Relaxed point defects in MgCa7Cu8N8 (I-4m2)

Each is one defect in a periodic cell, named by the atoms that it adds and removes. Nearby atoms may have rearranged, and its site needn't be the most stable one. Unless it was free, the lattice is the bulk crystal's, which may come from another functional.

Ca in place of one N atom (Ca29Cu32Mg4N31, charge +1), relaxed in r2SCAN:
96
Lattice="-7.3065 -7.3065 0 7.3065 -7.3065 0 0 0 13.265" pbc="T T T"
Ca -3.666 -10.942 0.042
Mg 0 -7.311 0.046
Ca 3.362 -7.314 0.019
Ca -3.668 -3.676 0.043
Ca 0.033 -10.982 0.068
Ca 0.029 -3.641 0.058
Ca -6.465 -7.341 0.265
N 5.738 -7.312 1.196
N -1.61 -7.31 1.525
N 1.701 -7.306 1.621
Cu 5.513 -5.524 1.596
Cu -1.793 -1.793 1.588
N -1.818 -10.998 1.709
N 1.833 -10.942 1.731
Cu -1.839 -9.148 1.696
Cu -1.819 -5.473 1.688
N 1.818 -3.671 1.72
N -1.824 -3.625 1.706
Cu 1.821 -9.128 1.755
Cu 1.817 -5.485 1.753
Cu -5.209 -9.156 1.916
Cu -5.26 -5.467 1.93
Ca 0.004 -10.969 3.342
Ca 0.007 -7.307 3.333
Ca 0.004 -3.642 3.338
Ca -3.594 -10.999 3.414
Ca -3.497 -7.304 3.4
Ca 3.627 -7.306 3.387
Ca 7.302 -7.303 3.353
Ca -3.595 -3.616 3.412
Cu -5.434 -9.105 4.922
Cu -5.436 -5.506 4.922
N 0.026 -12.806 4.99
Cu -1.803 -9.146 5.027
N 0.025 -9.148 5.01
Cu 1.854 -9.111 5.016
Cu 5.5 -9.073 4.992
Cu -1.804 -5.465 5.029
N 0.023 -5.463 5.008
Cu 1.852 -5.501 5.016
Cu 5.498 -5.539 4.993
N 0.029 -1.806 4.982
N -3.623 -9.256 5.198
N 3.682 -9.201 5.163
N -3.624 -5.356 5.196
N 3.679 -5.41 5.166
Mg -3.631 -10.966 6.638
Ca 0.02 -10.983 6.598
Ca -7.276 -7.306 6.64
Mg -3.63 -3.646 6.637
Ca 0.021 -3.627 6.594
Ca -3.615 -7.307 6.688
Ca 0.02 -7.306 6.671
Ca 3.682 -7.305 6.711
N -1.925 -10.96 8.089
N 1.957 -10.957 8.08
N -1.923 -3.652 8.087
N 1.954 -3.655 8.079
Cu -1.793 -12.773 8.342
Cu -5.466 -9.142 8.28
Cu -1.79 -9.141 8.3
Cu 1.828 -9.137 8.282
N -5.429 -7.306 8.286
N -1.79 -7.306 8.346
N 1.833 -7.306 8.348
N 5.521 -7.306 8.346
Cu -5.463 -5.47 8.274
Cu -1.791 -5.471 8.293
Cu 1.826 -5.474 8.286
Cu -1.794 -1.839 8.337
Ca -3.663 -10.934 9.853
Ca 0.047 -10.912 9.899
Ca -7.208 -7.304 9.9
Ca -3.66 -3.681 9.858
Ca 0.032 -3.7 9.897
Ca -3.619 -7.303 9.963
Ca 0.012 -7.307 10.041
Ca 3.653 -7.311 9.958
Cu -1.83 -12.483 11.428
Cu -1.838 -2.109 11.439
Cu 1.818 -1.875 11.549
Cu 1.822 -12.743 11.571
Cu -1.808 -9.249 11.602
Cu 1.829 -9.209 11.6
N -3.658 -9.127 11.592
N 3.671 -9.113 11.64
N -3.653 -5.484 11.6
N 3.685 -5.515 11.644
Cu -1.805 -5.372 11.614
Cu 1.838 -5.413 11.595
N -0.037 -12.96 11.762
N 0.011 -9.039 11.794
N 0.021 -5.577 11.788
N -0.044 -1.651 11.757
Mg 5.956 -7.283 12.406
Ca -3.389 -7.316 13.237

Ca in place of one N atom (Ca29Cu32Mg4N31, charge +3), relaxed in r2SCAN:
96
Lattice="-7.3065 -7.3065 0 7.3065 -7.3065 0 0 0 13.265" pbc="T T T"
Ca -3.663 -10.923 0.041
Ca -3.662 -3.691 0.042
Ca 0.024 -11.022 0.068
Mg 0.056 -7.308 0.105
Ca 0.024 -3.596 0.067
N 5.453 -7.308 1.362
Cu 5.441 -9.124 1.639
N -1.564 -7.308 1.582
N 1.699 -7.307 1.601
Cu 5.44 -5.491 1.64
N 1.852 -11.07 1.719
N -1.807 -10.972 1.692
Cu 1.829 -9.186 1.741
Cu -1.776 -9.143 1.721
Cu -1.774 -5.472 1.723
Cu 1.828 -5.429 1.743
N -1.807 -3.644 1.692
N 1.851 -3.545 1.718
Cu -5.281 -9.013 1.982
Cu -5.281 -5.603 1.977
Ca 7.205 -7.306 3.311
Ca -3.588 -10.978 3.429
Ca 0.009 -10.98 3.356
Ca 0.061 -7.307 3.37
Ca 3.632 -7.307 3.36
Ca -3.589 -3.638 3.429
Ca 0.009 -3.635 3.356
Ca -3.387 -7.307 3.486
Cu -5.431 -9.069 4.873
Cu -5.431 -5.544 4.876
N 0.032 -12.819 4.956
Cu -1.793 -9.151 5.045
N 0.033 -9.158 5.014
Cu 1.861 -9.126 5.014
Cu 5.499 -9.083 4.983
Cu -1.793 -5.463 5.046
N 0.033 -5.455 5.015
Cu 1.861 -5.488 5.013
Cu 5.499 -5.532 4.984
N 0.032 -1.795 4.956
N -3.623 -9.234 5.179
N 3.684 -9.22 5.157
N -3.622 -5.381 5.18
N 3.684 -5.394 5.159
Mg -3.637 -10.957 6.631
Ca 0.036 -11.002 6.589
Ca -7.278 -7.307 6.627
Mg -3.637 -3.657 6.631
Ca 0.036 -3.612 6.589
Ca -3.648 -7.308 6.709
Ca 0.017 -7.306 6.678
Ca 3.659 -7.307 6.694
N -1.916 -10.96 8.087
N 1.955 -10.963 8.09
N -1.917 -3.654 8.086
N 1.956 -3.651 8.09
Cu -1.802 -12.777 8.308
Cu 1.818 -12.776 8.344
Cu -1.8 -9.14 8.281
Cu 1.82 -9.14 8.291
N -5.468 -7.307 8.317
N 5.484 -7.307 8.317
Cu -1.8 -5.475 8.28
Cu 1.821 -5.474 8.293
Cu -1.802 -1.837 8.306
Cu 1.818 -1.838 8.348
N -1.805 -7.307 8.352
N 1.821 -7.307 8.36
Ca -3.647 -10.954 9.831
Ca -3.648 -3.66 9.832
Ca 0.003 -10.909 9.861
Ca -7.301 -7.307 9.894
Ca -3.634 -7.306 9.944
Ca 3.649 -7.307 9.95
Ca 0 -3.706 9.861
Ca 0.004 -7.307 10.03
Cu 1.808 -12.66 11.429
Cu 1.806 -1.957 11.421
Cu -1.85 -12.61 11.469
Cu -1.852 -2.003 11.471
Cu -1.823 -9.233 11.585
Cu 1.806 -9.225 11.601
N 3.646 -9.151 11.62
N -3.685 -9.103 11.641
N -3.681 -5.505 11.636
N 3.649 -5.462 11.619
Cu -1.82 -5.38 11.584
Cu 1.808 -5.389 11.597
N -0.032 -12.987 11.805
N -0.01 -9.084 11.789
N -0.008 -5.534 11.789
N -0.034 -1.633 11.802
Mg 6.076 -7.304 12.688
Ca -6.065 -7.316 13.143
Ca -3.157 -7.303 13.197
Ca 3.349 -7.306 13.241

Ca in place of one N atom (Ca29Cu32Mg4N31, charge +2, atomic moments summing to 0.3 μB), relaxed in r2SCAN:
96
Lattice="-7.3065 -7.3065 0 7.3065 -7.3065 0 0 0 13.265" pbc="T T T"
Ca -3.658 -10.904 0.024
Ca -3.659 -3.714 0.023
Ca -0.001 -11.032 0.057
Mg 0.139 -7.307 0.09
Ca -0.002 -3.583 0.058
N 5.407 -7.308 1.526
N 1.765 -7.307 1.58
N 1.846 -11.107 1.703
N -1.818 -10.961 1.712
Cu 1.847 -9.204 1.69
Cu 5.403 -9.141 1.692
N -1.481 -7.308 1.665
Cu 5.403 -5.475 1.692
Cu 1.847 -5.41 1.689
N -1.819 -3.655 1.712
N 1.845 -3.506 1.704
Cu -1.727 -9.141 1.786
Cu -5.34 -8.935 1.803
Cu -5.34 -5.677 1.812
Cu -1.729 -5.476 1.784
Ca 0.023 -10.994 3.35
Ca 3.629 -7.307 3.348
Ca 7.223 -7.308 3.289
Ca 0.024 -3.621 3.35
Ca -3.627 -10.942 3.413
Ca 0.128 -7.307 3.381
Ca -3.626 -3.672 3.413
Ca -3.415 -7.308 3.467
Cu -5.447 -9.054 4.917
Cu -5.447 -5.563 4.911
N 0.02 -12.824 4.957
N 0.028 -9.165 5.016
Cu -1.799 -9.145 5.035
Cu 1.855 -9.14 5.02
Cu 5.485 -9.097 4.988
Cu -1.799 -5.469 5.035
Cu 1.855 -5.475 5.021
Cu 5.485 -5.519 4.987
N 0.028 -5.45 5.016
N 0.019 -1.791 4.956
N -3.632 -9.215 5.174
N 3.672 -9.242 5.158
N -3.633 -5.4 5.174
N 3.672 -5.373 5.158
Ca 0.031 -11.005 6.589
Mg -3.65 -10.946 6.627
Ca -7.293 -7.307 6.639
Mg -3.65 -3.669 6.626
Ca 0.031 -3.61 6.59
Ca -3.678 -7.307 6.719
Ca 0.007 -7.307 6.681
Ca 3.631 -7.308 6.688
N -1.93 -10.959 8.067
N 1.95 -10.964 8.081
N -1.928 -3.656 8.067
N 1.949 -3.649 8.083
Cu -1.823 -12.78 8.259
Cu -1.817 -9.138 8.267
Cu 1.808 -9.143 8.3
N -1.811 -7.307 8.332
N 5.448 -7.307 8.292
Cu -1.816 -5.476 8.268
Cu 1.808 -5.471 8.3
Cu -1.821 -1.834 8.259
Cu 1.799 -12.769 8.406
N -5.507 -7.306 8.363
N 1.804 -7.307 8.367
Cu 1.798 -1.843 8.403
Ca 3.672 -10.935 9.84
Ca 3.668 -3.678 9.843
Ca -0.069 -10.886 9.869
Ca -3.626 -7.309 9.937
Ca 7.223 -7.307 9.929
Ca -0.064 -3.726 9.873
Ca 3.633 -7.307 9.975
Ca -0.005 -7.307 10.058
Cu 1.772 -12.419 11.325
Cu 1.771 -2.183 11.345
Cu -1.855 -12.707 11.576
Cu 1.777 -9.283 11.624
Cu -1.863 -9.234 11.574
N 3.621 -9.174 11.601
Cu -1.865 -5.385 11.575
N 3.62 -5.442 11.601
Cu 1.777 -5.337 11.628
Cu -1.855 -1.908 11.576
N -3.741 -9.022 11.682
N -3.744 -5.6 11.686
N 0.001 -12.994 11.809
N -0.049 -9.047 11.81
N -0.05 -5.566 11.809
N 0.001 -1.617 11.812
Ca -5.586 -7.291 12.651
Mg 6.394 -7.309 12.987
Ca -2.947 -7.313 13.221
Ca 3.465 -7.308 13.21

Ca in place of one Cu atom (Ca29Cu31Mg4N32, charge +1), loosely relaxed in r2SCAN:
96
Lattice="-7.3065 -7.3065 0 7.3065 -7.3065 0 0 0 13.265" pbc="T T T"
Ca -3.649 -10.962 0.016
Ca 3.652 -10.891 0.012
Ca 0.01 -3.69 0.054
Ca 1.046 -12.834 1.15
N -1.681 -7.304 1.445
N 1.726 -7.286 1.436
N 5.678 -7.31 1.449
N -5.425 -7.454 1.65
Cu -1.85 -5.489 1.641
N -1.812 -10.955 1.702
N 1.822 -10.858 1.669
Cu -1.848 -9.109 1.704
Cu 1.886 -9.06 1.671
Cu 1.868 -5.512 1.653
Cu 5.473 -5.486 1.674
N -1.856 -3.655 1.699
N 1.83 -3.725 1.694
Cu 1.919 -1.93 1.705
Cu -1.824 -1.825 1.676
Ca -3.65 -7.322 3.345
Ca 0.014 -7.282 3.254
Ca 3.657 -7.303 3.345
Ca -0.002 -3.685 3.342
Ca 0.019 -0.144 3.323
Ca 3.621 -10.945 3.361
Ca -0.001 -10.847 3.361
Ca 3.658 -3.666 3.396
N 0.013 -12.798 4.863
Cu -1.835 -9.092 5.012
N -0.002 -9.095 4.998
Cu 1.833 -9.081 5.014
Cu 5.471 -9.13 5.02
Cu -5.474 -5.504 4.962
Cu -1.836 -5.502 4.993
N 0.002 -5.487 4.978
Cu 1.841 -5.508 5.007
Cu 5.49 -5.518 4.957
N -0.001 -1.862 5.013
Cu 1.835 -1.841 5.046
N 3.65 -9.221 5.142
N -3.66 -5.383 5.119
N 3.67 -5.397 5.142
N -3.65 -9.238 5.17
Mg -3.637 -10.961 6.637
Ca 0.006 -10.968 6.572
Mg 3.65 -10.953 6.617
Ca 0.002 -7.292 6.648
Ca 0 -3.673 6.61
Ca -7.299 -7.303 6.653
Ca -3.665 -7.294 6.681
Ca 3.681 -7.302 6.687
N -1.909 -10.956 8.099
N 1.927 -10.953 8.093
N -1.956 -3.647 8.09
N 1.962 -3.647 8.099
Cu -1.772 -12.774 8.288
Cu 1.799 -12.77 8.314
Cu -1.81 -9.13 8.281
Cu 1.826 -9.128 8.275
N -5.493 -7.298 8.342
N -1.836 -7.296 8.313
N 1.848 -7.297 8.311
N 5.518 -7.301 8.341
Cu -1.823 -5.464 8.275
Cu 1.836 -5.466 8.261
Cu -1.801 -1.834 8.302
Cu 1.817 -1.831 8.296
Ca -3.626 -10.977 9.877
Ca 0.01 -10.895 9.888
Ca -3.657 -3.656 9.871
Ca 0.018 -3.671 9.935
Ca 0.011 -14.595 10.011
Ca -3.653 -7.285 9.957
Ca 3.678 -7.273 9.951
Ca 0.012 -7.234 9.955
Cu -1.833 -9.112 11.503
Cu 1.819 -9.1 11.53
Cu -1.841 -1.887 11.538
Cu 1.823 -12.753 11.616
N -3.655 -9.149 11.576
N 3.645 -9.12 11.573
N 3.713 -5.465 11.614
Cu -1.819 -5.445 11.63
Cu 1.862 -5.445 11.617
Cu 1.825 -1.879 11.569
Cu -1.75 -12.772 11.728
N -0.009 -8.938 11.659
N -3.659 -5.467 11.662
N 0.022 -5.541 11.746
N -0.012 -1.836 11.689
N 0.057 -12.94 12.106
Ca -3.627 -7.376 13.241
Ca 3.671 -7.307 13.223
Mg 0.016 -7.233 13.225
Mg -0.158 -0.329 13.163
Ca -0.092 -10.626 13.261

Cu in place of one N atom (Ca28Cu33Mg4N31, charge +2), loosely relaxed in r2SCAN:
96
Lattice="-7.3065 -7.3065 0 7.3065 -7.3065 0 0 0 13.265" pbc="T T T"
Ca -3.658 -10.944 0.023
Ca -3.658 -3.668 0.024
Ca 0.004 -11.002 0.053
Mg 0.067 -7.307 0.061
Ca 0.005 -3.61 0.054
Cu -5.669 -7.312 0.565
N 5.545 -7.306 1.41
N 1.739 -7.307 1.526
Cu 5.458 -9.125 1.64
N -1.59 -7.306 1.565
Cu 5.457 -5.488 1.64
N -1.815 -10.967 1.698
N 1.838 -10.961 1.708
Cu -1.803 -9.136 1.702
Cu 1.852 -9.131 1.705
Cu -1.803 -5.477 1.701
Cu 1.852 -5.484 1.706
N 1.837 -3.655 1.707
N -1.815 -3.647 1.698
Cu -5.377 -9.151 1.805
Cu -5.379 -5.465 1.794
Ca 0.058 -7.307 3.333
Ca 3.655 -7.309 3.35
Ca 7.259 -7.306 3.257
Ca -3.61 -10.986 3.414
Ca 0.007 -10.949 3.357
Ca -3.472 -7.307 3.416
Ca 0.005 -3.666 3.356
Ca -3.613 -3.628 3.413
N 0.017 -12.808 4.943
Cu -5.45 -9.085 4.882
Cu -5.45 -5.53 4.889
N 0.017 -1.806 4.942
Cu -1.81 -9.132 5.017
N 0.018 -9.141 5.005
Cu 1.849 -9.112 5.023
Cu 5.488 -9.087 4.975
Cu -1.811 -5.483 5.019
N 0.018 -5.474 5.006
Cu 1.849 -5.503 5.024
Cu 5.488 -5.529 4.978
N -3.637 -9.232 5.157
N 3.673 -9.218 5.156
N -3.637 -5.383 5.157
N 3.673 -5.397 5.156
Mg -3.645 -10.959 6.648
Ca 0.006 -10.983 6.6
Ca -7.3 -7.307 6.628
Mg -3.645 -3.657 6.648
Ca 0.005 -3.631 6.599
Ca -3.637 -7.308 6.695
Ca -0.002 -7.308 6.683
Ca 3.647 -7.307 6.699
N -1.936 -10.96 8.118
N 1.936 -10.964 8.104
N -1.937 -3.653 8.118
N 1.936 -3.65 8.103
Cu 1.819 -12.782 8.234
Cu 1.819 -1.831 8.235
Cu -1.82 -12.779 8.286
Cu -1.807 -9.143 8.307
Cu 1.807 -9.143 8.281
N -5.477 -7.307 8.298
N 5.48 -7.307 8.308
Cu -1.807 -5.471 8.306
Cu 1.806 -5.472 8.281
Cu -1.821 -1.835 8.286
N -1.821 -7.307 8.355
N 1.812 -7.307 8.354
Ca 0.017 -10.982 9.921
Ca 3.623 -10.988 9.873
Ca -7.294 -7.305 9.891
Ca -3.678 -7.306 9.938
Ca 3.641 -7.306 9.949
Ca 0.015 -3.634 9.921
Ca 3.624 -3.625 9.872
Ca -0.007 -7.307 10.02
N -0.047 -12.851 11.639
Cu -1.833 -9.184 11.623
Cu 1.788 -9.173 11.619
N 3.609 -9.163 11.598
Cu 5.424 -9.166 11.595
N -3.688 -9.149 11.581
N -3.689 -5.463 11.582
Cu -1.833 -5.43 11.624
Cu 1.787 -5.44 11.619
N 3.609 -5.449 11.598
Cu 5.424 -5.446 11.595
N -0.047 -1.76 11.639
N -0.023 -9.068 11.8
N -0.024 -5.544 11.799
Cu -5.512 -8.917 11.864
Cu -5.513 -5.698 11.869
Mg 6.697 -7.305 12.9
Ca -3.215 -7.307 13.138
Ca 3.549 -7.307 13.218

Cu in place of one N atom (Ca28Cu33Mg4N31, charge -2), loosely relaxed in r2SCAN:
96
Lattice="-7.3065 -7.3065 0 7.3065 -7.3065 0 0 0 13.265" pbc="T T T"
Ca 0.036 -11.025 0.037
Ca -3.664 -10.93 0.019
Ca -3.65 -3.658 0.004
Ca 0.051 -3.561 0.049
Cu -5.67 -7.363 0.901
N 1.666 -7.317 1.389
N 5.503 -7.302 1.412
N -1.636 -7.305 1.533
Cu 5.49 -5.489 1.627
Cu -1.81 -1.81 1.63
N -1.776 -10.967 1.695
N 1.903 -10.84 1.748
Cu -1.806 -9.134 1.675
Cu 1.864 -9.069 1.693
Cu 1.868 -5.567 1.702
Cu -1.804 -5.474 1.667
N -1.776 -3.641 1.691
Cu -5.325 -5.355 1.763
N 1.904 -3.799 1.76
Cu 1.972 -1.982 1.916
Ca -7.25 -7.304 3.192
Ca 0.045 -10.954 3.322
Ca -3.562 -7.301 3.31
Ca 0.046 -7.311 3.265
Ca 3.683 -7.313 3.295
Ca 0.031 -3.678 3.329
Ca -3.581 -10.995 3.395
Ca -3.598 -3.642 3.379
Cu -5.441 -9.108 4.877
Cu -5.445 -5.511 4.936
N 0.019 -12.808 4.956
Cu -1.813 -9.122 5
N 0.019 -9.134 4.994
Cu 1.853 -9.1 4.997
Cu 5.492 -9.083 4.955
Cu -1.813 -5.501 5.009
N 0.019 -5.487 5.002
Cu 1.854 -5.519 5.003
Cu 5.494 -5.544 4.974
N 0.018 -1.81 4.956
N -3.628 -9.255 5.204
N 3.675 -9.221 5.154
N -3.629 -5.37 5.197
N 3.677 -5.405 5.168
Mg -3.643 -10.961 6.642
Ca -0.003 -10.978 6.588
Ca -7.298 -7.314 6.611
Mg -3.641 -3.654 6.635
Ca 0.004 -3.634 6.589
Ca -3.638 -7.315 6.68
Ca -0.005 -7.311 6.667
Ca 3.647 -7.314 6.684
N -1.945 -10.959 8.091
N 1.941 -10.961 8.077
N -1.944 -3.655 8.085
N 1.941 -3.651 8.084
Cu 1.819 -12.781 8.216
Cu 1.818 -1.833 8.227
Cu -1.825 -12.777 8.275
Cu -1.81 -9.144 8.311
Cu 1.8 -9.143 8.278
N -5.48 -7.307 8.281
N -1.83 -7.307 8.337
N 1.802 -7.307 8.328
N 5.474 -7.308 8.288
Cu -1.811 -5.47 8.304
Cu 1.801 -5.47 8.277
Cu -1.823 -1.837 8.276
Ca 0.002 -14.607 9.912
Ca 3.617 -10.988 9.901
Ca 3.616 -3.62 9.908
Ca 0.015 -10.983 9.963
Ca -3.692 -7.303 9.974
Ca -0.023 -7.301 10.04
Ca 3.631 -7.3 9.958
Ca 0.013 -3.628 9.967
N -0.09 -1.786 11.549
N -0.09 -12.817 11.554
N -3.694 -9.155 11.559
Cu -1.851 -9.203 11.606
Cu 1.764 -9.18 11.598
Cu 5.403 -9.182 11.555
N 3.579 -9.141 11.564
N 3.578 -5.457 11.574
N -3.691 -5.448 11.555
Cu -1.848 -5.403 11.609
Cu 1.764 -5.422 11.608
Cu 5.401 -5.415 11.562
N -0.042 -9.029 11.804
N -0.04 -5.568 11.81
Cu -5.541 -8.908 11.879
Cu -5.539 -5.693 11.895
Mg 6.876 -7.296 12.908
Ca -3.389 -7.297 13.172
Ca 3.579 -7.305 13.179
Mg 0.005 -7.305 13.259

Cu in place of one N atom (Ca28Cu33Mg4N31, charge +1, atomic moments summing to 0.7 μB), loosely relaxed in r2SCAN:
96
Lattice="-7.3065 -7.3065 0 7.3065 -7.3065 0 0 0 13.265" pbc="T T T"
Ca -0.04 -10.922 0.02
Mg 0.053 -7.294 0.043
Ca -3.696 -10.897 0.059
Ca 0.039 -3.571 0.089
Cu -5.648 -7.658 0.741
Cu 1.794 -12.797 1.357
N 5.553 -7.297 1.416
N 1.737 -7.371 1.493
N -1.608 -7.296 1.548
Cu 5.468 -9.115 1.644
Cu 5.473 -5.48 1.634
N -1.827 -10.958 1.699
N 1.841 -11.004 1.689
Cu 1.846 -9.179 1.656
Cu -1.822 -9.124 1.711
Cu 1.848 -5.565 1.724
Cu -1.796 -5.47 1.681
N 1.835 -3.764 1.75
N -1.825 -3.64 1.693
Cu 1.989 -1.995 2.177
Ca -0.002 -14.607 3.242
Ca 0.031 -10.986 3.324
Ca 0.059 -7.331 3.312
Ca 3.657 -7.343 3.337
Ca -3.513 -7.287 3.384
Ca -3.656 -3.686 3.37
Ca -0.032 -3.717 3.368
Ca 3.745 -3.745 3.446
Cu -5.444 -9.115 4.815
N 0.015 -12.819 4.94
Cu 5.487 -9.12 4.94
N 0.015 -9.158 4.986
Cu -1.815 -9.141 4.989
Cu 1.847 -9.13 5.006
Cu 5.492 -5.552 5.015
Cu -5.46 -5.526 5.013
Cu -1.815 -5.512 5.049
N 0.014 -5.502 5.023
Cu 1.849 -5.522 5.033
N 0.018 -1.826 4.955
N 3.671 -9.249 5.125
N -3.639 -5.406 5.139
N -3.636 -9.262 5.183
N 3.673 -5.427 5.188
Ca -0.01 -10.979 6.591
Mg -3.64 -3.657 6.629
Ca 0.012 -3.638 6.605
Ca 0.001 -0.027 6.62
Ca -3.637 -7.335 6.686
Ca 0 -7.326 6.679
Ca 3.648 -7.338 6.693
Mg 3.658 -3.66 6.664
N -1.942 -10.954 8.117
N 1.94 -10.957 8.085
N -1.938 -3.648 8.11
N 1.934 -3.645 8.123
Cu 1.819 -12.777 8.198
Cu -1.822 -12.775 8.276
Cu -1.81 -9.138 8.319
Cu 1.808 -9.138 8.276
N -5.481 -7.303 8.295
N -1.824 -7.302 8.348
N 5.48 -7.305 8.311
Cu -1.808 -5.466 8.296
Cu 1.808 -5.468 8.287
Cu -1.819 -1.832 8.294
Cu 1.817 -1.827 8.259
N 1.815 -7.304 8.35
Ca 0.01 -14.565 9.915
Ca 0.029 -10.959 9.918
Ca 3.626 -10.963 9.877
Ca -3.676 -10.913 9.894
Ca -3.68 -7.261 9.944
Ca -0.008 -7.266 10.02
Ca 3.644 -7.271 9.958
Ca 0.007 -3.604 9.952
N -0.064 -12.765 11.59
Cu -1.894 -12.683 11.584
N -3.672 -9.107 11.576
Cu -1.827 -9.145 11.601
Cu 1.801 -9.142 11.607
N 3.627 -9.12 11.587
Cu 5.449 -9.113 11.618
N -3.68 -5.425 11.566
Cu -1.831 -5.385 11.623
Cu 1.78 -5.41 11.63
N 3.596 -5.412 11.61
N -0.032 -1.694 11.678
N -0.014 -9.009 11.774
Cu -5.498 -8.936 11.806
N -0.026 -5.512 11.816
Cu -5.519 -5.635 11.926
Mg 6.816 -7.154 12.94
Ca -3.278 -7.254 13.135
Ca 3.578 -7.279 13.213
Ca 3.67 -10.932 13.262

Cu in place of one N atom (Ca28Cu33Mg4N31, charge -1, atomic moments summing to 0.5 μB), loosely relaxed in r2SCAN:
96
Lattice="-7.3065 -7.3065 0 7.3065 -7.3065 0 0 0 13.265" pbc="T T T"
Ca -0.037 -10.92 -0.001
Mg 0.028 -7.289 0.003
Ca -3.709 -10.881 0.06
Ca 0.064 -3.54 0.084
Cu -5.634 -7.626 0.914
Cu 1.766 -12.732 1.319
N 1.712 -7.374 1.421
N 5.547 -7.298 1.41
N -1.624 -7.294 1.522
Cu -1.813 -12.788 1.624
Cu 1.853 -9.151 1.645
Cu 5.48 -9.113 1.634
N -1.82 -10.957 1.695
N 1.861 -10.949 1.713
Cu -1.829 -9.121 1.694
Cu 1.85 -5.6 1.718
Cu -1.797 -5.47 1.658
N -1.809 -3.639 1.684
N 1.857 -3.826 1.789
Cu 2.01 -2.045 2.193
Ca -7.259 -7.316 3.211
Ca 0.043 -10.992 3.302
Ca 3.672 -7.351 3.302
Ca -3.553 -7.3 3.333
Ca 0.052 -7.338 3.271
Ca -3.653 -3.697 3.344
Ca 3.749 -3.753 3.435
Ca -0.018 -3.723 3.356
Cu -5.435 -9.141 4.831
N 0.018 -12.825 4.939
Cu -1.816 -1.819 4.937
N 0.02 -9.158 4.973
Cu -1.812 -9.142 4.985
Cu 1.85 -9.124 4.986
Cu 5.496 -5.564 5.008
Cu -5.457 -5.525 5.02
Cu -1.814 -5.532 5.031
N 0.016 -5.516 5.014
Cu 1.852 -5.545 5.02
N 0.018 -1.833 4.965
N 3.672 -9.257 5.12
N -3.636 -5.409 5.141
N -3.624 -9.28 5.212
N 3.677 -5.436 5.193
Ca -0.014 -10.981 6.579
Mg -3.639 -3.661 6.615
Ca 0.016 -3.648 6.597
Ca 0.007 -0.034 6.614
Ca -3.642 -7.342 6.679
Ca 0.001 -7.332 6.666
Ca 3.647 -7.346 6.685
Mg 3.66 -3.664 6.663
N -1.945 -10.957 8.106
N 1.942 -10.957 8.06
N -1.941 -3.651 8.087
N 1.939 -3.648 8.116
Cu 1.817 -12.777 8.195
Cu -1.824 -12.777 8.272
Cu -1.81 -9.14 8.315
Cu 1.803 -9.14 8.271
N -5.483 -7.304 8.292
N -1.826 -7.304 8.336
N 1.81 -7.306 8.336
N 5.478 -7.308 8.3
Cu -1.808 -5.467 8.289
Cu 1.804 -5.469 8.284
Cu -1.819 -1.835 8.28
Cu 1.817 -1.83 8.254
Ca 0.001 -14.568 9.926
Ca 0.025 -10.953 9.936
Ca 3.621 -10.957 9.885
Ca -3.686 -10.909 9.917
Ca -3.684 -7.265 9.96
Ca -0.015 -7.262 10.033
Ca 3.639 -7.269 9.964
Ca 0.017 -3.6 9.981
N -3.666 -5.418 11.542
N -0.078 -12.759 11.556
Cu -1.9 -12.667 11.571
N -3.686 -9.106 11.565
Cu -1.845 -9.148 11.596
Cu 1.784 -9.143 11.59
N 3.607 -9.109 11.565
Cu 5.434 -9.128 11.589
Cu -1.824 -5.364 11.603
Cu 1.776 -5.399 11.623
N 3.589 -5.416 11.602
N -0.056 -1.709 11.623
N -0.03 -8.985 11.769
Cu -5.52 -8.926 11.832
N -0.025 -5.522 11.826
Cu -5.52 -5.56 11.855
Mg 6.918 -7.155 12.943
Ca -3.369 -7.244 13.144
Ca 3.67 -10.924 13.246
Ca 3.599 -7.28 13.189
